Relaxed structures: C2/c Lu2SiO5(20-1) on Fm-3m Mg2Si(110)

2 cells of Lu2SiO5(20-1) on 4 of Mg2Si(110), with [112] along [1-10]; the film is strained by +2.9% and −4.0% in the plane and +0.5% along its normal. The learned potential PET-MAD placed the film on the substrate, for up to three pairs of terminations. DFT then relaxed up to 6 Å on each side of the interface, with the rest of the substrate held and the rest of the film rigid, and the same atoms of each slab alone.

The interface (48 Lu, 80 Mg, 120 O and 64 Si atoms), relaxed in r2SCAN+rVV10:
312
Lattice="-8.9404 0 0 -4.4702 -12.6436 0 0 0 56" pbc="T T F"
Si -11.177 -9.483 6.933
Si -6.707 -9.483 6.933
Si -6.707 -3.162 6.933
Si -2.237 -3.162 6.933
Mg -8.941 -10.939 7.048
Mg -4.471 -10.939 7.048
Mg -8.941 -4.617 7.048
Mg -4.471 -4.617 7.048
Mg -8.941 -8.033 7.053
Mg -4.471 -8.033 7.053
Mg -8.941 -1.712 7.053
Mg -4.471 -1.712 7.053
Si -8.939 -6.321 9.149
Si -4.469 -6.321 9.149
Si -8.939 0.001 9.149
Si -4.469 0.001 9.149
Mg -11.174 -11.037 9.171
Mg -6.704 -11.037 9.171
Mg -11.174 -7.927 9.172
Mg -6.704 -7.927 9.172
Mg -6.704 -4.715 9.171
Mg -2.234 -4.715 9.171
Mg -6.704 -1.605 9.172
Mg -2.233 -1.605 9.172
Mg -8.94 -11.063 11.423
Mg -4.47 -11.063 11.423
Si -11.175 -9.483 11.423
Si -6.705 -9.483 11.423
Mg -8.94 -7.902 11.423
Mg -4.47 -7.902 11.423
Mg -8.94 -4.741 11.423
Mg -4.47 -4.741 11.423
Si -6.705 -3.161 11.423
Si -2.235 -3.161 11.423
Mg -8.94 -1.58 11.423
Mg -4.47 -1.58 11.423
Mg -11.175 -11.063 13.658
Mg -6.705 -11.063 13.658
Mg -11.175 -7.902 13.658
Mg -6.705 -7.902 13.658
Si -8.94 -6.322 13.658
Si -4.47 -6.322 13.658
Mg -6.705 -4.741 13.658
Mg -2.235 -4.741 13.658
Mg -6.705 -1.58 13.658
Mg -2.235 -1.58 13.658
Si -4.47 0 13.658
Si 0 0 13.658
Mg -8.94 -11.063 15.893
Mg -4.47 -11.063 15.893
Si -11.175 -9.483 15.893
Si -6.705 -9.483 15.893
Mg -8.94 -7.902 15.893
Mg -4.47 -7.902 15.893
Mg -8.94 -4.741 15.893
Mg -4.47 -4.741 15.893
Si -6.705 -3.161 15.893
Si -2.235 -3.161 15.893
Mg -8.94 -1.58 15.893
Mg -4.47 -1.58 15.893
Mg -11.175 -11.063 18.128
Mg -6.705 -11.063 18.128
Mg -11.175 -7.902 18.128
Mg -6.705 -7.902 18.128
Si -8.94 -6.322 18.128
Si -4.47 -6.322 18.128
Mg -6.705 -4.741 18.128
Mg -2.235 -4.741 18.128
Mg -6.705 -1.58 18.128
Mg -2.235 -1.58 18.128
Si -4.47 0 18.128
Si 0 0 18.128
Mg -8.94 -11.063 20.364
Mg -4.47 -11.063 20.364
Si -11.175 -9.483 20.364
Si -6.705 -9.483 20.364
Mg -8.94 -7.902 20.364
Mg -4.47 -7.902 20.364
Mg -8.94 -4.741 20.364
Mg -4.47 -4.741 20.364
Si -6.705 -3.161 20.364
Si -2.235 -3.161 20.364
Mg -8.94 -1.58 20.364
Mg -4.47 -1.58 20.364
Mg -6.755 -11.093 22.572
Mg -11.169 -11.042 22.599
Mg -11.192 -7.89 22.603
Mg -6.705 -7.904 22.57
Si -8.94 -6.297 22.575
Mg -6.676 -4.736 22.621
Mg -2.231 -4.731 22.62
Mg -6.68 -1.599 22.584
Si -8.934 -0.025 22.56
Si -4.495 -0.002 22.614
Si -4.461 -6.325 22.65
Mg -2.254 -1.576 22.669
Mg -4.507 -11.071 24.705
Si -6.782 -9.533 24.758
Mg -8.838 -7.879 24.782
Mg -8.829 -1.62 24.82
Mg -9.029 -11.039 24.917
Si -11.208 -9.391 24.853
Mg -4.678 -7.994 24.927
Mg -4.403 -4.758 24.906
Mg -8.891 -4.731 24.858
Si -6.643 -3.172 24.878
Mg -4.582 -1.506 24.899
Si -2.233 -3.17 25.006
Mg -11.208 -6.883 26.042
Mg -2.329 -1.195 26.734
Si -13.376 -12.63 26.853
Mg -6.447 -4.852 26.941
Mg -6.681 -11.027 26.982
Si -8.901 -6.234 27.056
Mg -11.693 -10.614 27.204
Mg -6.903 -8.035 27.173
Si -8.997 -12.441 27.272
Si -4.569 -6.671 27.319
Mg -6.462 -1.628 27.501
Mg -1.581 -4.159 27.661
O -7.049 -9.637 28.341
O -5.776 -3.428 28.36
O -11.696 -9.649 28.994
O -3.11 -4.139 29.027
O -9.443 -3.161 29.09
Lu -11.369 -7.43 29.218
Si -4.584 -3.637 29.501
Lu -9.188 -0.831 29.457
O -7.196 -1.726 29.636
Lu -9.808 -10.334 29.767
Si -6.711 -10.146 29.821
O -9.419 -8.222 29.761
Lu -7.581 -3.971 29.803
O -5.689 -11.41 29.873
O -7.589 -6.156 30.083
O -9.839 -12.436 30.283
O -10.228 -5.903 30.441
Lu -5.553 -6.764 30.487
O -5.387 -4.634 30.524
O -4.164 -2.408 30.543
Si -8.937 -6.904 30.608
Lu -3.348 -0.313 30.552
O -12.388 -12.219 30.688
O -7.948 -10.697 30.7
O -6.035 -8.952 30.698
Lu -1.783 -3.686 30.739
Si -6.668 -0.601 30.716
Lu -3.972 -10.095 30.785
O -3.632 -7.745 30.921
O -1.542 -1.475 30.998
O -8.705 -3.831 31.649
O -10.91 -10.12 31.663
O -8.592 -7.462 32.091
O -6.439 -1.319 32.128
O -5.71 -6.916 32.588
O -3.501 -0.57 32.614
Lu -7.006 -8.871 32.84
Lu -4.772 -2.572 32.814
O -2.428 -3.298 32.938
O -4.58 -9.634 32.961
Lu -3.73 -7.578 33.125
Si -10.39 -9.989 33.188
O -6.555 -3.775 33.183
Si -8.151 -3.697 33.165
Lu -1.515 -1.277 33.169
O -4.537 -12.297 33.347
O -8.798 -10 33.316
O -2.287 -5.945 33.316
O -6.608 -10.798 33.895
O -10.94 -8.633 33.892
O -4.388 -4.478 33.936
O -8.684 -2.336 33.874
Si -5.01 -10.876 33.974
Lu -9.447 -6.993 34.005
Si -2.791 -4.552 33.977
Lu -7.217 -0.664 34.019
O -10.735 -11.288 34.16
O -8.5 -4.966 34.16
Lu -8.403 -11.995 34.302
Lu -6.168 -5.673 34.302
O -7.412 -7.656 34.541
O -5.177 -1.334 34.541
O -4.566 -7.005 35.125
O -2.33 -0.683 35.125
O -4.462 -10.691 35.476
O -2.227 -4.37 35.476
O -9.527 -6.81 36.085
O -7.292 -0.488 36.085
Lu -11.36 -10.774 36.304
Lu -9.125 -4.452 36.304
O -9.219 -11.922 36.487
O -6.984 -5.6 36.487
Si -4.33 -7.501 36.64
Si -2.095 -1.179 36.64
Lu -7.636 -7.82 36.651
Lu -5.401 -1.498 36.651
O -7.399 -10.065 36.764
O -3.216 -8.678 36.805
O -5.164 -3.743 36.764
O -0.98 -2.356 36.805
O -9.813 -9.534 37.298
O -5.626 -8.143 37.345
O -7.578 -3.212 37.298
O -3.391 -1.822 37.345
Si -8.696 -10.708 37.466
Lu -5.384 -10.386 37.454
Si -6.461 -4.386 37.466
Lu -3.149 -4.064 37.454
O -6.043 -12.609 37.619
O -3.808 -6.288 37.619
Lu -10.606 -7.435 37.798
Lu -8.371 -1.113 37.798
O -12.436 -11.402 38.018
O -10.2 -5.081 38.018
O -8.568 -7.524 38.629
O -6.333 -1.202 38.629
O -8.463 -11.207 38.981
O -6.228 -4.885 38.981
O -5.613 -10.557 39.563
O -3.377 -4.235 39.563
Lu -6.855 -12.538 39.801
Lu -4.62 -6.216 39.801
O -11.23 -6.919 39.946
O -8.995 -0.597 39.946
Lu -12.53 -11.201 40.117
Si -8.031 -7.357 40.133
Lu -10.295 -4.879 40.117
Si -5.796 -1.035 40.133
O -11.028 -9.561 40.237
O -6.435 -7.402 40.207
O -8.793 -3.24 40.237
O -4.2 -1.08 40.207
O -10.809 -12.31 40.832
O -8.574 -5.989 40.832
Si -11.573 -8.194 40.937
O -4.229 -8.152 40.861
Si -9.338 -1.873 40.937
O -1.994 -1.831 40.861
Lu -9.309 -10.673 40.954
Lu -7.074 -4.351 40.954
O -8.373 -8.629 41.127
O -6.138 -2.308 41.127
Lu -6.041 -9.337 41.27
Lu -3.806 -3.015 41.27
O -7.286 -11.319 41.508
O -5.051 -4.998 41.508
O -4.439 -10.668 42.092
O -2.204 -4.347 42.092
O -11.041 -8.033 42.444
O -8.806 -1.711 42.444
O -9.401 -10.473 43.053
O -7.166 -4.151 43.053
Lu -8.998 -8.116 43.271
Lu -6.763 -1.794 43.271
O -6.857 -9.263 43.454
O -4.622 -2.942 43.454
Lu -7.51 -11.483 43.618
Si -4.204 -11.165 43.607
O -4.982 -7.436 43.559
Lu -5.275 -5.162 43.618
Si -1.969 -4.843 43.607
O -2.747 -1.115 43.559
O -11.995 -12.315 43.712
O -9.76 -5.994 43.712
O -5.503 -11.872 44.244
O -7.362 -6.844 44.152
O -3.268 -5.55 44.244
O -5.127 -0.523 44.152
Si -6.257 -8.019 44.363
Lu -3.04 -7.753 44.38
Si -4.022 -1.697 44.363
Lu -0.804 -1.431 44.38
O -3.643 -9.989 44.648
O -1.407 -3.667 44.648
Lu -10.476 -11.162 44.859
Lu -8.241 -4.84 44.859
O -10.07 -8.783 44.967
O -7.835 -2.461 44.967
O -8.405 -11.02 45.621
O -6.17 -4.698 45.621
O -5.91 -8.277 45.914
O -3.674 -1.955 45.914
O -3.03 -7.726 46.578
O -8.81 -6.503 46.592
O -0.795 -1.405 46.578
O -6.575 -0.181 46.592
O -6.06 -10.864 46.897
Lu -9.938 -8.398 46.935
O -3.825 -4.542 46.897
Lu -7.703 -2.076 46.935
Si -7.666 -10.71 47.022
Lu -4.341 -9.602 47.016
Si -5.431 -4.388 47.022
Lu -2.106 -3.28 47.016
O -11.031 -10.331 47.302
O -8.796 -4.01 47.302
O -8.097 -9.272 47.641
O -5.862 -2.95 47.641
Si -11.33 -11.852 47.929
Lu -6.814 -7.46 47.884
Si -9.095 -5.53 47.929
Lu -4.579 -1.138 47.884
O -7.933 -11.949 48.032
O -5.697 -5.628 48.032
Lu -3.68 -6.414 48.07
Lu -1.445 -0.092 48.07
O -12.923 -11.778 48.26
O -10.688 -5.456 48.26
O -4.896 -8.205 48.515
O -2.66 -1.884 48.515
O -10.463 -12.603 49.029
O -8.228 -6.282 49.029

The strained slab of C2/c Lu2SiO5(20-1) alone (48 Lu, 120 O and 24 Si atoms), relaxed in r2SCAN+rVV10:
192
Lattice="-8.9404 0 0 -4.4702 -12.6436 0 0 0 33.6" pbc="T T F"
O -7.909 -10.045 6.583
O -5.674 -3.724 6.584
O -11.606 -9.25 7.169
O -9.373 -2.931 7.169
Lu -11.383 -7.128 7.529
Lu -9.151 -0.808 7.529
O -5.988 -11.643 7.577
O -3.743 -5.309 7.582
Si -6.827 -10.21 7.733
O -9.384 -7.902 7.689
Si -4.591 -3.881 7.734
O -7.151 -1.581 7.69
Lu -9.685 -10.034 7.764
Lu -7.452 -3.712 7.764
O -9.694 -12.305 7.994
O -7.456 -5.983 7.996
O -5.863 -8.97 8.242
O -3.631 -2.638 8.242
O -12.296 -12.005 8.523
O -10.057 -5.683 8.525
Si -8.777 -6.709 8.608
Si -6.545 -0.387 8.607
Lu -5.475 -6.485 8.678
Lu -3.244 -0.172 8.675
Lu -3.866 -9.889 8.751
Lu -1.633 -3.57 8.751
O -7.755 -10.541 9.083
O -3.633 -7.642 9.116
O -5.518 -4.215 9.084
O -1.399 -1.324 9.117
O -10.811 -10.016 9.726
O -8.576 -3.694 9.726
O -8.476 -7.369 10.059
O -6.242 -1.045 10.058
O -5.735 -6.918 10.645
O -3.5 -0.597 10.646
Lu -7.018 -8.939 10.814
Lu -4.783 -2.615 10.815
O -4.641 -9.605 10.966
O -2.406 -3.284 10.966
Si -10.384 -9.955 11.279
Lu -3.73 -7.571 11.264
Si -8.149 -3.633 11.278
Lu -1.495 -1.249 11.263
O -4.483 -12.278 11.363
O -2.248 -5.957 11.363
O -8.803 -9.891 11.524
O -6.569 -3.569 11.524
O -6.601 -10.848 11.908
O -4.366 -4.526 11.909
Si -4.997 -10.874 11.993
O -10.972 -8.624 11.998
Lu -9.409 -7.019 12.03
Si -2.763 -4.552 11.993
O -8.738 -2.302 11.998
Lu -7.175 -0.697 12.03
O -10.74 -11.28 12.193
O -8.505 -4.958 12.193
Lu -8.408 -11.987 12.336
Lu -6.173 -5.665 12.336
O -7.417 -7.648 12.574
O -5.182 -1.326 12.574
O -4.571 -6.997 13.158
O -2.336 -0.675 13.158
O -4.467 -10.683 13.51
O -2.232 -4.362 13.51
O -9.532 -6.802 14.119
O -7.297 -0.48 14.119
Lu -11.365 -10.766 14.337
Lu -9.13 -4.444 14.337
O -9.224 -11.914 14.52
O -6.989 -5.592 14.52
Lu -7.642 -7.812 14.684
Si -4.335 -7.493 14.673
Lu -5.407 -1.49 14.684
Si -2.1 -1.171 14.673
O -7.404 -10.057 14.798
O -3.221 -8.67 14.838
O -5.169 -3.735 14.798
O -0.986 -2.348 14.838
O -9.819 -9.526 15.332
O -7.583 -3.204 15.332
O -5.631 -8.136 15.379
O -3.396 -1.814 15.379
Si -8.702 -10.7 15.499
Lu -5.39 -10.377 15.488
Si -6.466 -4.378 15.499
Lu -3.154 -4.056 15.488
O -6.049 -12.601 15.652
O -3.813 -6.28 15.652
Lu -10.612 -7.427 15.832
Lu -8.377 -1.105 15.832
O -12.441 -11.394 16.052
O -10.206 -5.073 16.052
O -8.573 -7.515 16.663
O -6.338 -1.194 16.663
O -8.468 -11.199 17.014
O -6.233 -4.877 17.014
O -5.618 -10.549 17.596
O -3.383 -4.227 17.596
Lu -6.861 -12.53 17.834
Lu -4.625 -6.208 17.834
O -11.236 -6.911 17.979
O -9.001 -0.589 17.979
Lu -12.536 -11.193 18.151
O -6.44 -7.394 18.24
Si -8.036 -7.349 18.167
Lu -10.301 -4.871 18.151
O -4.205 -1.072 18.24
Si -5.801 -1.027 18.167
O -11.033 -9.553 18.271
O -8.798 -3.231 18.271
O -10.814 -12.302 18.865
O -4.234 -8.144 18.894
O -8.579 -5.981 18.865
O -1.999 -1.823 18.894
Lu -9.314 -10.665 18.988
Si -11.578 -8.186 18.971
Lu -7.079 -4.343 18.988
Si -9.343 -1.865 18.971
O -8.379 -8.621 19.16
O -6.143 -2.3 19.16
Lu -6.046 -9.329 19.303
Lu -3.811 -3.007 19.303
O -7.291 -11.312 19.542
O -5.056 -4.99 19.542
O -4.444 -10.661 20.126
O -2.209 -4.339 20.126
O -11.046 -8.025 20.477
O -8.811 -1.703 20.477
O -9.406 -10.465 21.086
O -7.171 -4.143 21.086
Lu -9.004 -8.107 21.305
Lu -6.769 -1.786 21.305
O -6.862 -9.255 21.488
O -4.627 -2.934 21.488
Si -4.209 -11.157 21.641
O -4.987 -7.428 21.592
Si -1.974 -4.835 21.641
O -2.752 -1.107 21.592
O -12 -12.307 21.745
Lu -7.515 -11.475 21.652
O -9.765 -5.986 21.745
Lu -5.28 -5.154 21.652
O -7.367 -6.836 22.186
O -5.132 -0.515 22.186
O -5.509 -11.864 22.278
O -3.273 -5.542 22.278
Si -6.263 -8.011 22.396
Lu -3.045 -7.745 22.414
Si -4.027 -1.689 22.396
Lu -0.81 -1.423 22.414
O -3.648 -9.981 22.681
O -1.413 -3.659 22.681
Lu -10.482 -11.154 22.892
Lu -8.246 -4.832 22.892
O -10.076 -8.775 23
O -7.841 -2.453 23
O -8.411 -11.012 23.654
O -6.176 -4.69 23.654
O -5.915 -8.268 23.948
O -3.68 -1.947 23.948
O -3.035 -7.718 24.612
O -8.815 -6.495 24.626
O -0.8 -1.397 24.612
O -6.58 -0.173 24.626
O -6.065 -10.855 24.93
O -3.83 -4.534 24.93
Lu -4.346 -9.594 25.05
Lu -9.944 -8.39 24.968
Lu -2.111 -3.272 25.05
Lu -7.709 -2.068 24.968
Si -7.672 -10.702 25.055
Si -5.436 -4.38 25.055
O -11.037 -10.323 25.335
O -8.801 -4.002 25.335
O -8.102 -9.264 25.675
O -5.867 -2.942 25.675
Lu -6.82 -7.452 25.918
Lu -4.584 -1.13 25.918
Si -11.335 -11.844 25.963
Si -9.1 -5.522 25.963
O -7.938 -11.941 26.066
Lu -3.685 -6.406 26.103
O -5.703 -5.62 26.066
Lu -1.45 -0.084 26.103
O -12.928 -11.77 26.293
O -10.693 -5.448 26.293
O -4.901 -8.197 26.548
O -2.666 -1.876 26.548
O -10.468 -12.595 27.063
O -8.233 -6.274 27.063
